Relaxed surfaces of C8CsNaSe2Bi4 (C2/m)

Miller indices refer to the conventional cell with roughly a = 9.8 Å, b = 8.6 Å, c = 17.4 Å, beta = 88.3°. A slab's termination, or an adsorbate's site, needn't be the most stable one. Unless it was free, the lattice is the bulk crystal's, which may come from another functional.

A (001) slab (8 Bi, 16 C, 2 Cs, 2 Na and 4 Se atoms), relaxed in r2SCAN+rVV10 with the first 6 atoms held:
32
Lattice="6.5206 0 0 0.8728 6.4619 0 0 0 30.7314" pbc="T T F"
Bi 0.17 0.148 15.271
Bi 3.964 3.464 15.263
Bi 3.207 0.025 15.661
Bi 0.454 3.175 15.661
Se 6.927 3.226 18.285
Se 4.124 6.433 18.285
Cs 0.591 0.517 8.057
Se 3.847 0.528 9.242
Se 1.038 3.741 9.242
Na 4.499 3.932 9.183
Bi 3.849 0.436 11.885
Bi 0.947 3.756 11.885
Bi 0.353 0.308 12.286
Bi 3.943 3.446 12.309
Na 3.502 3.061 18.525
Cs 7.381 6.451 19.457
C 1.397 0.271 22.64
C 2.792 0.539 22.624
C 5.58 1.079 22.64
C 0.456 1.348 22.64
C 3.244 1.886 22.616
C 4.639 2.156 22.619
C 0.908 2.695 22.624
C 2.303 2.962 22.616
C 5.093 3.502 22.617
C 6.488 3.77 22.625
C 2.757 4.309 22.619
C 4.152 4.578 22.617
C 6.941 5.116 22.642
C 1.816 5.385 22.64
C 4.604 5.925 22.625
C 5.999 6.193 22.642

A (110) slab (32 Bi, 64 C, 8 Cs, 8 Na and 16 Se atoms), relaxed in r2SCAN+rVV10 with the first 40 atoms held:
128
Lattice="13.0411 0 0 -0.5097 17.5191 0 0 0 29.2996" pbc="T T F"
Na 4.757 3.774 12.224
Na 11.278 3.774 12.224
C 0.329 17.26 12.494
C 6.85 17.26 12.494
C 3.119 17.245 13.034
C 9.639 17.245 13.034
C 4.515 17.239 13.303
C 11.035 17.239 13.303
C 0.781 17.226 13.84
C 7.302 17.226 13.84
C 2.179 17.218 14.109
C 8.7 17.218 14.109
C 4.965 17.205 14.65
C 11.486 17.205 14.65
C -0.16 17.198 14.917
C 6.36 17.198 14.917
Bi 4.443 10.313 15.037
Bi 10.964 10.313 15.037
Se 4.488 12.937 15.05
Se 11.008 12.937 15.05
Cs 1.226 14.029 15.098
Cs 7.746 14.029 15.098
Bi 1.576 6.943 15.224
Bi 8.096 6.943 15.224
Bi 1.406 9.919 15.151
Bi 7.926 9.919 15.151
Cs 1.756 2.833 15.277
Cs 8.276 2.833 15.277
Se 5.014 3.925 15.325
Se 11.535 3.925 15.325
Bi 5.059 6.549 15.338
Bi 11.579 6.549 15.338
C 2.632 17.183 15.458
C 9.153 17.183 15.458
C 4.027 17.176 15.725
C 10.548 17.176 15.725
C 0.293 17.163 16.266
C 6.813 17.163 16.266
C 1.691 17.155 16.534
C 8.211 17.155 16.534
Cs 0.813 14.408 8.092
Cs 7.471 14.346 8.16
Cs 1.362 2.718 8.337
Cs 7.984 2.759 8.406
C 4.138 17.276 8.39
C 5.376 17.274 8.528
Bi 1.41 7.011 8.738
Bi 7.927 7.009 8.73
Bi 1.197 9.967 8.712
Bi 7.711 9.966 8.704
Bi 4.255 10.54 8.677
Bi 10.781 10.501 8.664
C 11.278 17.263 8.725
Se 4.177 13.106 8.888
C 1.63 17.276 8.923
Bi 4.815 6.457 8.98
Bi 11.342 6.508 9.009
Se 10.71 13.058 8.992
C 8.5 17.271 8.994
Se 4.711 3.897 9.236
C 3.008 17.274 9.234
Se 11.236 3.949 9.257
C 9.866 17.272 9.308
C 6.028 17.269 9.783
C 12.251 17.272 9.77
C 0.705 17.271 9.984
C 7.455 17.269 10.033
C 3.587 17.267 10.59
C 10.126 17.273 10.717
C 5.016 17.266 10.855
C 11.49 17.273 10.981
C 1.217 17.266 11.371
C 7.794 17.268 11.421
Se 1.092 13.212 11.637
Se 7.517 13.229 11.648
Bi 4.494 10.053 11.711
Bi 11.013 10.071 11.686
Bi 1.057 10.607 11.738
Bi 7.565 10.626 11.724
C 2.635 17.262 11.661
C 9.171 17.266 11.718
Bi 1.598 6.547 11.803
Bi 8.121 6.563 11.792
Se 1.562 3.949 11.892
Se 8.071 3.963 11.909
Na 4.354 13.47 11.858
Na 10.992 13.502 11.911
Bi 4.704 7.113 11.952
Bi 11.226 7.132 11.983
C 5.455 17.258 12.217
C 11.979 17.261 12.265
C 4.482 17.087 17.081
C 10.995 17.098 17.061
C 12.388 17.105 17.297
C 5.871 17.073 17.353
C 8.686 17.031 17.909
C 2.165 17.058 17.854
Na 4.472 13.469 18.034
Na 10.535 13.527 17.973
Bi 4.695 9.952 18.121
Bi 11.243 10.101 18.091
C 3.545 16.992 18.144
Na 5.513 3.646 18.191
Na 11.562 3.718 18.241
Bi 1.269 10.494 18.208
Bi 7.727 10.463 18.197
C 10.115 16.992 18.191
Bi 1.692 6.582 18.295
Bi 8.283 6.601 18.287
Bi 4.764 7.006 18.368
Bi 11.314 7.157 18.387
Se 1.434 13.054 18.475
Se 7.602 13.051 18.464
Se 1.537 4.028 18.629
Se 8.436 4.016 18.621
C -0.157 17.008 18.578
C 6.268 16.938 18.726
C 1.203 16.983 18.839
C 7.699 16.917 18.972
C 3.932 16.827 19.548
C 10.688 16.84 19.564
C 5.334 16.802 19.787
C 12.147 16.831 19.786
C 8.378 16.773 20.173
C 1.442 16.769 20.268
C 2.783 16.722 20.406
C 9.597 16.739 20.422
C 0.061 16.673 20.823

A (221) slab (32 Bi, 64 C, 8 Cs, 8 Na and 16 Se atoms), relaxed in r2SCAN+rVV10 with the first 48 atoms held:
128
Lattice="6.5206 0 0 -0.1466 35.4671 0 0 0 28.6089" pbc="T T F"
Bi 1.18 30.187 12.139
C 3.628 1.692 12.177
Bi 4.443 12.466 12.218
C 0.293 19.426 12.179
C 5.024 1.735 12.442
Bi 1.406 12.1 12.402
C 1.691 19.467 12.444
Bi 4.69 29.839 12.487
Bi 4.666 26.914 12.931
C 1.291 1.819 12.974
Bi 1.576 9.186 13.016
C 4.478 19.551 12.976
C 2.689 1.86 13.239
Bi 5.059 8.82 13.2
C 5.874 19.594 13.241
Bi 1.655 26.566 13.279
Se 1.702 23.967 13.641
Se 5.014 6.238 13.665
C 5.475 1.946 13.773
Cs 1.756 5.155 13.816
C 2.142 19.679 13.774
Na 5.12 23.766 13.834
C 0.349 1.988 14.037
C 3.538 19.72 14.037
C 3.142 2.072 14.572
C 6.327 19.807 14.572
C 4.537 2.114 14.836
Na 4.745 15.761 14.775
C 1.202 19.848 14.835
Cs 1.589 34.372 14.793
Se 4.851 33.29 14.944
Se 1.642 15.56 14.968
Bi 1.69 12.961 15.33
C 0.802 2.2 15.37
C 3.991 19.933 15.368
Bi 4.806 30.707 15.409
C 2.2 2.241 15.635
C 5.388 19.976 15.633
Bi 1.769 30.341 15.593
Bi 5.199 12.613 15.678
Bi 5.175 9.688 16.122
C 4.987 2.325 16.167
C 1.654 20.06 16.164
Bi 1.939 27.427 16.207
C 6.383 2.368 16.432
C 3.052 20.102 16.43
Bi 5.422 27.061 16.39
Bi 2.165 9.34 16.47
Cs 0.77 33.346 7.916
C 2.303 0.694 8.409
Se 1.139 14.32 8.389
C 5.484 18.059 8.523
C 3.517 0.76 8.65
Na 3.697 15.781 8.643
C 0.172 18.24 8.731
C 6.378 0.761 9.041
Se 4.113 32.226 8.956
C 3.04 18.227 9.13
Bi 1.221 11.916 9.241
C 1.214 0.931 9.295
Bi 4.676 11.477 9.317
Bi 1.294 29.1 9.255
C 4.399 18.415 9.376
Bi 4.316 29.707 9.388
C 4.124 1.092 9.86
C 0.788 18.729 9.883
C 5.516 1.125 10.094
Bi 1.752 8.125 10.105
Bi 4.78 8.616 10.056
C 2.183 18.76 10.119
Bi 4.942 25.766 10.11
Bi 1.46 26.294 10.138
Se 1.77 5.537 10.332
Cs 1.668 22.265 10.278
C 1.75 1.311 10.603
C 4.936 18.952 10.63
C 3.15 1.387 10.867
Na 5.215 5.341 10.852
C 6.335 19.079 10.876
Se 4.933 23.308 10.951
C 5.96 1.495 11.398
C 2.628 19.197 11.405
Cs 1.179 15.992 11.54
Se 1.185 32.748 11.634
C 0.831 1.555 11.655
Se 4.465 15.033 11.746
C 4.018 19.255 11.665
Na 4.663 33.204 11.702
Na 5.202 6.323 16.907
C 5.847 20.273 16.943
Se 5.4 24.494 16.863
C 2.66 2.505 16.954
Se 2.159 6.779 16.975
Cs 2.166 23.535 17.069
C 4.051 2.565 17.211
C 0.717 20.33 17.204
C 0.341 2.673 17.742
Se 4.932 16.219 17.658
C 3.53 20.448 17.732
Na 4.65 34.186 17.757
C 1.741 2.749 18.006
C 4.929 20.576 17.979
Cs 1.677 17.262 18.331
Se 1.574 33.99 18.277
C 4.496 2.935 18.515
Bi 1.884 13.233 18.471
Bi 4.923 13.761 18.499
C 1.162 20.767 18.49
Bi 1.592 31.402 18.503
Bi 5.085 30.911 18.553
C 5.888 2.968 18.749
C 2.557 20.798 18.726
Bi 5.549 9.82 19.221
C 5.466 21.112 19.233
C 2.277 3.129 19.314
Bi 5.189 28.05 19.292
Bi 2.05 10.427 19.354
Bi 2.123 27.611 19.368
C 0.305 21.3 19.479
C 3.633 3.299 19.568
Se 5.752 7.301 19.653
C 3.172 21.287 19.878
C 6.495 3.3 19.959
Na 6.168 23.746 19.966
C 4.381 21.468 20.086
C 1.188 3.366 20.2
Se 2.206 25.207 20.22
Cs 2.574 6.182 20.693

A (110) slab (16 Bi, 32 C, 4 Cs, 4 Na and 8 Se atoms), relaxed in r2SCAN+rVV10 with the first 20 atoms held:
64
Lattice="6.5206 0 0 -0.5097 17.5191 0 0 0 29.2953" pbc="T T F"
C 0.818 17.32 12.496
C 3.605 17.306 13.034
C 5.001 17.3 13.303
C 1.27 17.286 13.842
Bi 0.817 10.397 14.148
Na 3.872 13.252 14.113
C 2.665 17.279 14.108
Bi 4.303 7.035 14.331
Se 0.769 13.018 14.266
Bi 4.327 9.991 14.427
Se 1.339 4.008 14.492
Na 4.757 3.774 14.645
Bi 1.292 6.629 14.61
C 5.454 17.267 14.65
C 0.329 17.26 14.916
C 3.119 17.245 15.455
C 4.515 17.239 15.724
C 0.781 17.226 16.262
C 2.179 17.218 16.53
C 4.965 17.205 17.071
C 4.615 17.34 8.348
C 5.836 17.339 8.564
C 2.16 17.334 8.961
C 3.522 17.335 9.238
C -0.096 17.334 9.831
C 1.302 17.331 10.071
Cs 0.805 14.04 10.592
C 4.056 17.33 10.607
Cs 1.328 3.044 10.728
C 5.456 17.33 10.886
Bi 1.013 9.876 11.108
Bi 4.591 6.39 11.333
Se 4.069 12.947 11.282
Bi 4.098 10.356 11.403
C 1.751 17.325 11.428
Bi 1.128 6.956 11.539
Se 4.592 3.83 11.732
C 3.141 17.323 11.69
C 5.933 17.32 12.233
C -0.161 17.169 17.333
Bi 1.115 10.042 17.591
Cs 1.185 13.987 17.61
Se 4.695 4.096 17.748
Bi 4.743 6.726 17.723
Cs 1.453 2.809 17.834
Se 4.429 13.099 17.828
C 2.652 17.133 17.875
Bi 1.303 7.09 18.019
Bi 4.235 10.517 17.974
C 4.05 17.1 18.148
C 0.282 16.993 18.68
C 1.677 16.991 18.917
C 4.587 16.868 19.492
C 5.946 16.733 19.772
C 2.292 16.795 20.152
C 3.502 16.71 20.405
Na 4.899 3.83 20.65
Na 5.186 14.393 20.627
Bi 0.962 10.542 20.654
Bi 4.498 7.188 20.773
Bi 4.322 10.142 21.012
Se 1.412 4.127 21.13
Bi 1.447 6.718 21.1
Se 1.202 13.05 21.074

A (110) slab (24 Bi, 48 C, 6 Cs, 6 Na and 12 Se atoms), relaxed in r2SCAN+rVV10 with the first 21 atoms held:
96
Lattice="6.5206 0 0 -0.5097 17.5191 0 0 0 35.7551" pbc="T T F"
C 3.119 17.245 15.455
C 4.515 17.239 15.724
C 0.781 17.226 16.262
C 2.179 17.218 16.53
C 4.965 17.205 17.071
C -0.16 17.198 17.339
Bi 4.443 10.313 17.459
Se 4.488 12.937 17.472
Cs 1.226 14.029 17.52
Bi 1.576 6.943 17.645
Bi 1.406 9.919 17.572
Cs 1.756 2.833 17.698
Se 5.014 3.925 17.746
Bi 5.059 6.549 17.759
C 2.632 17.183 17.879
C 4.027 17.176 18.147
C 0.293 17.163 18.688
C 1.691 17.155 18.956
C 4.478 17.142 19.494
C 5.874 17.136 19.762
C 2.142 17.121 20.302
C 4.583 16.975 8.368
C 5.803 16.994 8.589
C 2.126 16.996 8.974
C 3.489 17.029 9.26
C -0.127 17.075 9.852
C 1.272 17.083 10.091
Cs 1.279 13.801 10.316
Cs 1.838 2.879 10.568
C 4.025 17.114 10.625
C 5.425 17.132 10.903
Bi 1.655 6.863 11.238
Bi 1.393 9.796 11.196
Bi 4.46 10.345 11.158
Bi 5.11 6.287 11.438
Se 4.528 12.918 11.41
C 1.717 17.146 11.446
Se 5.098 3.708 11.641
C 3.11 17.16 11.707
C 5.901 17.187 12.246
C 0.78 17.191 12.514
C 3.578 17.212 13.049
C 4.974 17.221 13.316
C 1.248 17.227 13.853
Se 1.254 13.091 14.07
C 2.647 17.236 14.116
Bi 4.702 9.868 14.194
Bi 1.264 10.48 14.229
Se 1.815 3.688 14.257
Bi 1.812 6.304 14.304
Na 4.431 13.265 14.349
Bi 4.902 6.911 14.438
Na 5.059 3.503 14.581
C 5.445 17.24 14.655
C 0.319 17.238 14.921
Bi 4.691 9.96 20.641
Na 4.434 13.313 20.56
C 3.542 17.117 20.564
Bi 1.876 6.522 20.802
Bi 1.217 10.483 20.754
Se 1.264 13.084 20.802
Bi 4.922 7.029 20.856
Na 5.084 3.718 20.988
Se 1.822 3.912 21.009
C -0.183 17.107 21.106
C 1.215 17.1 21.371
C 4.011 17.086 21.905
C 5.406 17.079 22.171
C 1.684 17.063 22.712
C 3.083 17.055 22.976
Se 4.57 13.095 23.46
C 5.873 17.026 23.517
C 0.745 17.018 23.783
Bi 4.538 10.542 23.924
Bi 1.495 9.992 24.039
Se 5.08 4.086 24.12
Bi 1.772 7.014 24.06
Bi 5.224 6.726 24.207
C 3.555 16.991 24.324
Cs 1.823 2.727 24.369
Cs 1.308 13.78 24.356
C 4.957 16.963 24.593
C 1.191 16.924 25.138
C 2.59 16.918 25.366
C 5.501 16.832 25.953
C 0.336 16.775 26.245
C 3.169 16.786 26.648
C 4.396 16.765 26.818
Na 5.025 4.074 27.022
Bi 4.623 10.44 27.046
Bi 2.062 6.792 27.152
Bi 5.073 7.44 27.226
Bi 1.159 10.428 27.161
Se 2.021 4.229 27.569
Se 2.182 12.773 27.652
Na 1.311 15.458 28.059

A (11-1) slab (16 Bi, 32 C, 4 Cs, 4 Na and 8 Se atoms), relaxed in r2SCAN+rVV10 with the first 24 atoms held:
64
Lattice="6.5206 0 0 -1.3824 18.8264 0 0 0 28.6737" pbc="T T F"
Bi 5.059 1.667 12.131
C 1.27 13.096 12.136
Bi 1.576 2.076 12.159
C 2.665 12.998 12.383
C 5.454 12.801 12.888
Bi 1.406 4.896 13.112
Bi 4.443 5.305 13.14
C 0.329 12.703 13.135
C 3.119 12.504 13.637
C 4.515 12.406 13.888
Se 4.488 7.765 14.053
Se 0.83 16.857 14.201
Na 4.248 16.585 14.265
C 0.781 12.209 14.388
Cs 1.226 8.775 14.472
C 2.179 12.11 14.637
Bi 5.175 0.929 15.089
C 4.965 11.912 15.141
Bi 2.165 0.452 15.211
C -0.16 11.814 15.39
C 2.632 11.614 15.892
Bi 1.69 4.149 16.071
C 4.027 11.516 16.141
Bi 5.199 3.673 16.194
Se 1.397 0.22 7.958
Na 4.153 17.176 8.522
C -0.065 14.849 8.653
C 1.147 14.675 8.845
Bi 1.544 2.523 9.067
Bi 4.691 2.873 9.249
C 4.013 14.739 9.293
C 5.371 14.48 9.492
C 1.764 14.13 9.973
Bi 4.607 5.723 10.073
C 3.155 14.105 10.221
Bi 1.132 6.278 10.305
C -0.61 13.802 10.678
Cs 0.747 17.19 10.823
Se 1.095 8.804 10.881
C 0.791 13.651 10.91
Na 4.55 8.869 11.379
C 3.6 13.463 11.416
Se 3.975 17.968 11.491
C 4.99 13.35 11.66
C 0.305 11.233 16.606
C 1.697 11.122 16.847
Se 1.524 6.531 17.117
Cs 0.849 14.661 17.099
Se 4.099 15.859 17.065
Na 4.524 7.068 17.271
C 4.506 10.85 17.313
C -0.614 10.683 17.538
Bi 4.02 18.328 17.85
C 2.143 10.413 18.002
C 3.536 10.282 18.193
Bi 0.539 18.749 18.248
C -0.072 9.918 18.669
Bi 1.797 2.803 18.908
C 1.288 9.762 18.91
Bi 4.85 3.194 19.214
C 4.134 9.537 19.217
C 5.354 9.382 19.406
Se 4.769 5.686 19.858
Cs 1.49 7.118 20.623

A (11-1) slab (24 Bi, 48 C, 6 Cs, 6 Na and 12 Se atoms), relaxed in r2SCAN+rVV10 with the first 23 atoms held:
96
Lattice="6.5206 0 0 -1.3824 18.8264 0 0 0 34.685" pbc="T T F"
C 4.965 11.912 15.141
Bi 2.165 0.452 15.211
C -0.16 11.814 15.39
C 2.632 11.614 15.892
Bi 1.69 4.149 16.071
C 4.027 11.516 16.141
Bi 5.199 3.673 16.194
C 0.293 11.318 16.645
Cs 1.246 14.653 16.81
C 1.691 11.219 16.894
Na 4.745 6.843 17.017
Se 1.642 6.571 17.081
Se 4.505 15.662 17.23
C 4.478 11.021 17.395
C -0.647 10.923 17.645
C 2.142 10.725 18.147
Bi 4.549 18.122 18.142
Bi 1.066 18.531 18.17
C 3.538 10.627 18.395
C -0.194 10.43 18.899
Bi 2.278 2.526 19.123
C 1.202 10.332 19.146
Bi 5.316 2.934 19.151
Se 1.733 0.079 7.908
Na 4.397 17.113 8.48
C -0.094 14.843 8.65
C 1.113 14.637 8.842
Bi 1.981 2.35 9.067
Bi 5.15 2.707 9.162
C 3.984 14.727 9.289
C 5.343 14.483 9.501
Bi 4.987 5.545 10.023
C 1.736 14.118 9.977
Bi 1.484 6.149 10.084
C 3.127 14.107 10.227
C -0.639 13.831 10.698
Se 1.459 8.654 10.767
Cs 1.037 17.147 10.826
C 0.761 13.677 10.93
Na 4.926 8.641 11.298
C 3.571 13.502 11.44
Se 4.27 17.781 11.462
C 4.963 13.394 11.687
Bi 5.455 1.497 12.043
Bi 1.976 1.933 12.173
C 1.236 13.142 12.166
C 2.635 13.047 12.411
Bi 1.811 4.831 12.899
C 5.43 12.842 12.913
Bi 4.858 5.118 13.098
C 0.307 12.729 13.154
C 3.1 12.526 13.65
C 4.499 12.423 13.899
Se 4.881 7.599 14.022
Na 4.457 16.536 14.197
Cs 1.61 8.765 14.318
Se 0.959 16.862 14.253
C 0.773 12.215 14.395
C 2.169 12.118 14.643
Bi 5.232 0.855 15.301
C 4.002 10.133 19.643
C 5.396 10.03 19.889
Na 4.56 14.192 19.97
Se 5.182 5.37 20.087
Se 1.219 14.22 20.277
C 1.671 9.825 20.388
Cs 1.921 6.26 20.549
C 3.072 9.72 20.633
C -0.658 9.487 21.116
Bi 1.138 16.695 21.136
Bi 4.192 17.297 21.268
C 0.738 9.378 21.36
C 3.539 9.147 21.848
Bi 5.463 1.319 22.126
C 4.937 9.01 22.076
Bi 2.035 1.652 22.306
C 1.207 8.762 22.56
C 2.601 8.638 22.793
Se 4.52 13.39 22.82
Se 2.025 4.074 23.248
C 5.41 8.329 23.239
Cs 1.266 12.195 23.256
Na 5.121 4.638 23.396
C 0.291 8.18 23.475
C 3.045 7.901 23.93
Bi 4.52 15.737 23.925
C 4.439 7.76 24.113
Bi 1.051 16.224 24.192
C 0.831 7.413 24.603
C 2.19 7.252 24.841
Bi 2.233 0.209 25.087
Bi 5.307 0.736 25.139
C 5.037 7.019 25.142
C -0.264 6.87 25.341
Se 5.294 3.168 25.971
Cs 2.046 4.688 26.69

A (131) slab (40 Bi, 80 C, 10 Cs, 10 Na and 20 Se atoms), relaxed in r2SCAN+rVV10 with the first 58 atoms held:
160
Lattice="15.3412 0 0 -6.5638 17.6992 0 0 0 29.9694" pbc="T T F"
C 4.269 1.687 12.609
C 14.497 1.687 12.606
Se 4.09 6 12.695
Na 11.98 5.78 12.774
C 8.007 1.735 12.948
C 13.119 1.737 12.949
Bi 8.126 12.471 12.865
Bi 0.68 12.102 13.041
C 1.514 1.785 13.284
C 6.626 1.786 13.29
Bi 0.896 9.169 13.533
C 0.133 1.836 13.626
C 10.362 1.834 13.625
Bi 8.791 8.8 13.709
Na 4.937 15.491 13.8
Se -2.514 15.27 13.879
C 3.871 1.884 13.965
C 8.984 1.885 13.968
Se 8.813 6.194 14.023
Cs 1.126 5.114 14.193
C 2.493 1.934 14.307
C 12.72 1.935 14.305
Bi -2.532 12.684 14.325
Bi 5.517 12.298 14.437
C 6.227 1.984 14.646
C 11.34 1.984 14.646
Bi 5.486 9.369 14.855
C -0.267 2.034 14.985
C 4.847 2.033 14.987
Bi -1.806 8.983 14.967
Cs -5.464 16.553 15.099
C 8.583 2.084 15.324
C 13.696 2.084 15.327
Se 2.191 15.473 15.269
Se -1.824 6.397 15.413
Na 6.066 6.177 15.492
Bi 2.212 12.868 15.583
C 2.093 2.132 15.666
C 7.205 2.134 15.667
Bi 10.107 12.499 15.759
C 0.712 2.183 16.008
C 10.941 2.182 16.002
C 4.448 2.231 16.343
C 9.56 2.233 16.344
Bi 10.324 9.565 16.251
Bi 2.877 9.196 16.427
Na -0.977 15.888 16.518
Se 6.913 15.667 16.597
C 3.07 2.281 16.686
C 13.298 2.281 16.683
Se 2.899 6.591 16.74
Cs 10.553 5.511 16.91
C 6.806 2.332 17.023
C 11.92 2.331 17.025
Bi 6.896 13.081 17.043
Bi -0.397 12.695 17.154
C 0.313 2.381 17.364
C 5.427 2.381 17.363
Bi 5.446 7.663 8.201
Cs 12.606 3.712 8.27
C 6.768 0.535 8.468
Se 4.733 5.217 8.545
Na 2.273 15.767 8.501
C 5.581 0.783 8.726
C 0.256 1.054 8.727
Bi 3.315 11.539 8.71
Se -5.288 14.5 8.847
C 9.237 0.423 9.021
C 14.379 1.076 8.983
Se -0.146 14.299 9.089
Cs 6.667 15.721 9.071
C 2.748 1.107 9.196
Bi 2.822 8.672 9.249
Bi 10.126 11.976 9.232
C 7.899 0.726 9.307
C 1.404 1.193 9.532
C 11.576 0.862 9.609
Bi 9.958 8.035 9.739
Bi 0.482 11.935 9.766
C 10.203 0.875 9.969
C 5.036 1.153 9.951
Bi 7.177 11.547 10.077
C 3.66 1.278 10.246
C 13.873 1.275 10.284
Na 2.461 5.295 10.325
Se 10.423 5.567 10.314
C 7.439 1.21 10.609
C 12.493 1.248 10.608
Bi 7.039 8.632 10.81
C 6.058 1.35 10.936
C 0.938 1.427 10.908
Se -0.524 5.687 11.024
Bi -0.661 8.298 10.969
Cs 7.107 4.665 11.11
Se 3.748 14.969 11.079
C 9.79 1.326 11.283
C -0.444 1.472 11.255
Bi -2.935 11.829 11.344
Na -4.563 15.044 11.542
C 8.416 1.44 11.614
C 3.285 1.531 11.6
Bi 3.623 12.424 11.596
C 1.91 1.588 11.93
C 12.129 1.532 11.957
Bi 11.684 9.037 12.115
Bi 3.899 8.552 12.236
Cs 0.478 16 12.177
C 5.648 1.626 12.279
C 10.755 1.58 12.287
Se 7.933 15.062 12.496
C 14.274 2.444 17.692
C 9.168 2.479 17.682
Bi 7.468 9.355 17.695
Bi -0.573 9.808 17.943
C 2.675 2.493 18.037
C 7.795 2.546 18.017
Se 7.329 6.789 18.085
Cs 3.763 16.934 18.268
C 1.302 2.556 18.368
C 11.515 2.602 18.364
Se -4.221 16.069 18.403
Bi 4.19 12.948 18.507
Bi -4.185 13.445 18.604
C 5.03 2.617 18.714
C 10.14 2.713 18.686
C 13.868 2.726 19.033
Bi 4.395 10.012 18.985
C 3.646 2.672 19.058
Na 8.313 16.199 19.062
Se 0.267 16.399 19.053
C 7.432 2.892 19.35
C 12.489 2.84 19.371
Bi 11.062 9.232 19.483
C 0.928 2.837 19.714
C 6.062 2.864 19.678
Bi 0.593 13.908 19.761
Cs 4.318 6.136 19.95
C -0.449 2.943 20.004
C 9.734 3.188 19.985
Bi 1.526 9.878 20.223
C 8.36 3.354 20.307
Se 11.3 6.775 20.32
C 3.175 2.941 20.429
Bi 8.348 9.965 20.604
C 12.027 3.27 20.688
Bi 8.961 12.872 20.737
C 1.833 3.046 20.77
Na -1.309 6.085 20.936
Bi -1.749 10.327 20.865
Bi 5.982 13.645 20.946
Se 6.128 16.197 20.868
C 5.526 3.103 20.953
C 10.692 3.559 20.972
Se 1.23 7.466 21.015
Bi -2.138 13.221 20.952
Cs -2.383 17.451 21.104
C -0.974 3.304 21.249
C 4.322 3.101 21.259
C 13.162 3.459 21.517
Na 9.135 5.213 21.711

A (22-1) slab (32 Bi, 64 C, 8 Cs, 8 Na and 16 Se atoms), relaxed in r2SCAN+rVV10 with the first 48 atoms held:
128
Lattice="6.5206 0 0 -1.8921 35.7903 0 0 0 28.8959" pbc="T T F"
Bi -1.438 28.405 12.388
Bi -0.34 10.086 12.507
Bi 2.698 10.494 12.466
C 5.556 17.509 12.537
C 1.35 35.402 12.539
Bi 2.071 27.956 12.589
C 0.434 17.453 12.8
C 2.746 35.348 12.802
Na 1.617 31.22 12.868
Se 2.742 13.072 12.953
Se -1.486 30.962 12.977
Cs -0.52 14.138 13.197
C 3.22 17.342 13.329
C -0.986 35.236 13.33
C 4.615 17.288 13.591
C 0.41 35.181 13.59
C 0.887 17.175 14.12
C 3.199 35.072 14.121
C 2.282 17.12 14.382
C 4.595 35.017 14.381
Cs -0.5 20.325 14.514
Se 0.466 3.5 14.735
Na 3.884 3.243 14.843
Se 2.759 21.39 14.759
C 5.068 17.01 14.912
C 0.863 34.905 14.909
Bi 3.43 6.507 15.122
C -0.055 16.954 15.174
Bi 2.804 23.969 15.245
Bi -0.679 24.377 15.204
C 2.26 34.851 15.173
Bi 0.419 6.057 15.324
Bi -0.056 9.846 15.55
Bi 2.188 27.725 15.628
C 2.732 16.843 15.701
Bi -0.85 27.317 15.669
C -1.474 34.74 15.699
Bi 3.454 9.397 15.751
Na 2.999 12.661 16.03
C 4.128 16.789 15.964
C -0.076 34.684 15.962
Se -0.103 12.403 16.139
Se 2.232 30.304 16.115
Cs -1.029 31.369 16.359
C 0.397 16.677 16.492
C 2.71 34.574 16.492
C 1.793 16.622 16.753
C 4.105 34.519 16.753
Cs 0.05 21.128 7.83
Se 0.343 4.734 8.113
Na 4.704 2.857 8.661
C 1.912 0.761 8.846
Bi 3.237 7.58 8.764
C 4.221 18.52 8.794
Se 3.166 22.419 8.761
Bi -0.767 25.539 8.845
Bi 0.174 7.156 8.921
C 3.137 0.719 9.039
C 5.438 18.403 8.997
Bi 2.769 24.956 8.961
Bi -1.062 28.453 9.307
C 5.97 0.673 9.432
Bi 3.066 10.49 9.388
C 1.76 18.463 9.393
Bi -0.43 11.043 9.52
Bi 1.932 28.96 9.629
C 0.808 0.484 9.676
Se -0.449 13.625 9.662
C 3.122 18.325 9.662
Cs -1.488 32.793 9.721
Se 1.798 31.518 10.02
Na 2.621 13.844 10.142
C 3.724 0.291 10.246
C -0.48 18.098 10.221
C 5.12 0.251 10.476
C 0.913 18.087 10.456
C 1.358 0.03 10.973
C 3.669 17.928 10.972
C 5.071 17.833 11.233
C 0.869 35.743 11.236
Cs 0.74 3.24 11.309
Se -0.381 21.893 11.36
Na 2.815 21.466 11.517
Se 3.975 4.051 11.562
Bi 3.511 6.622 11.704
C 1.364 17.722 11.761
Bi -0.589 24.456 11.766
C 3.677 35.621 11.766
Bi -0.032 7.141 12.048
C 2.754 17.66 12.022
Bi 2.41 25.04 12.028
C -1.452 35.546 12.02
C 4.593 16.487 17.274
C 0.388 34.343 17.262
C -0.537 16.43 17.529
C 1.778 34.249 17.51
Na 2.926 20.628 17.562
Se 3.748 3.014 17.701
Cs 0.502 1.807 17.988
Bi 3.656 5.586 18.049
Se -0.536 20.831 18.026
C 4.586 34.102 18.036
C 2.273 16.299 18.057
Bi -0.565 23.421 18.157
C 3.672 16.22 18.32
Bi 2.481 23.934 18.341
C -0.53 33.988 18.287
Bi 0.2 6.031 18.418
Bi 0.108 8.97 18.574
Bi 2.356 26.86 18.647
C 2.223 33.704 18.75
Bi 3.182 9.457 18.8
C -0.091 16.085 18.837
Bi -1.13 27.256 18.78
Se 3.217 12.029 18.897
C 3.618 33.652 18.988
C 1.302 16.026 19.071
Se -1.21 29.71 19.526
C 0.01 33.359 19.503
C 4.209 15.844 19.635
Na 2.404 30.81 19.696
C 1.368 33.123 19.706
C 5.569 15.748 19.895
Cs -0.026 12.812 20.126
C 4.208 33.087 20.128
C 1.893 15.667 20.288
C -1.088 32.994 20.301
C 3.115 15.599 20.489
